Relaxed structures: Pd(001) on ZnO(10−10) (wurtzite structure)

The metal film is strained to fit the substrate, and the learned potential PET-MAD placed it. DFT then relaxed the substrate's upper half and the film's two nearest planes, with the rest of the film rigid.

The substrate's slab alone (30 O and 30 Zn atoms), relaxed in r2SCAN+rVV10:
60
Lattice="3.2252 5.1955 0 -12.9007 5.1955 0 0 0 25.4145" pbc="T T F"
O -3.225 1.986 5.5
O 0 1.986 5.5
O -9.675 7.181 5.5
O -6.45 7.181 5.5
O -3.225 7.181 5.5
Zn -0.003 0.167 5.771
Zn -9.678 5.362 5.771
Zn -6.453 5.362 5.771
Zn -3.228 5.362 5.771
Zn -0.003 5.362 5.771
Zn -4.837 2.583 6.318
Zn -1.612 2.583 6.318
Zn -11.287 7.779 6.318
Zn -8.062 7.779 6.318
Zn -4.837 7.779 6.318
O -11.291 4.55 6.381
O -8.066 4.55 6.381
O -4.84 4.55 6.381
O -1.615 4.55 6.381
O 1.61 4.55 6.381
O -4.838 1.973 8.28
O -1.613 1.973 8.28
Zn -11.288 5.197 8.28
Zn -8.063 5.197 8.28
Zn -4.838 5.197 8.28
Zn -1.613 5.197 8.28
Zn 1.613 5.197 8.28
O -11.288 7.169 8.28
O -8.063 7.169 8.28
O -4.838 7.169 8.28
Zn -6.452 2.618 9.129
Zn -3.226 2.618 9.129
Zn -0.001 2.618 9.129
Zn -9.677 7.813 9.129
Zn -6.451 7.813 9.129
O -9.676 4.583 9.18
O -6.451 4.583 9.18
O -3.226 4.583 9.18
O -0.001 4.583 9.18
O -9.676 9.778 9.18
O -3.225 1.987 11.044
O 0 1.987 11.044
O -9.675 7.182 11.044
O -6.45 7.182 11.044
O -3.225 7.182 11.044
Zn -0.001 0.02 11.136
Zn -9.676 5.216 11.136
Zn -6.451 5.216 11.136
Zn -3.226 5.216 11.136
Zn -0.001 5.216 11.136
Zn -4.838 2.797 11.659
Zn -1.612 2.797 11.659
Zn 1.613 2.797 11.659
Zn -8.063 7.993 11.659
Zn -4.838 7.993 11.659
O -11.289 4.617 11.955
O -8.064 4.617 11.955
O -4.838 4.617 11.955
O -1.613 4.617 11.955
O 1.612 4.617 11.955

The strained film alone (44 Pd atoms), relaxed in r2SCAN+rVV10:
44
Lattice="3.2252 5.1955 0 -12.9007 5.1955 0 0 0 25.4145" pbc="T T F"
Pd 0.359 2.189 14.259
Pd -3.452 3.134 14.259
Pd -7.264 4.078 14.259
Pd -1.107 4.55 14.259
Pd -11.076 5.023 14.259
Pd -4.918 5.495 14.259
Pd 1.239 5.967 14.259
Pd -8.73 6.44 14.259
Pd -2.573 6.912 14.259
Pd -6.385 7.857 14.259
Pd -10.196 8.801 14.259
Pd -0.081 0.299 16.181
Pd -1.546 2.661 16.181
Pd -5.358 3.605 16.181
Pd 0.799 4.077 16.181
Pd -9.17 4.55 16.181
Pd -3.012 5.022 16.181
Pd -6.824 5.967 16.181
Pd -0.667 6.439 16.181
Pd -10.636 6.911 16.181
Pd -4.478 7.384 16.181
Pd -8.29 8.328 16.181
Pd 0.359 2.188 18.13
Pd -3.453 3.133 18.13
Pd -7.264 4.077 18.13
Pd -1.107 4.55 18.13
Pd -11.076 5.022 18.13
Pd -4.919 5.494 18.13
Pd 1.238 5.966 18.13
Pd -8.73 6.439 18.13
Pd -2.573 6.911 18.13
Pd -6.385 7.856 18.13
Pd -10.196 8.8 18.13
Pd -0.081 0.299 20.076
Pd -1.547 2.66 20.076
Pd -5.359 3.605 20.076
Pd 0.799 4.077 20.076
Pd -9.17 4.55 20.076
Pd -3.013 5.022 20.076
Pd -6.825 5.967 20.076
Pd -0.667 6.439 20.076
Pd -10.636 6.911 20.076
Pd -4.479 7.383 20.076
Pd -8.291 8.328 20.076
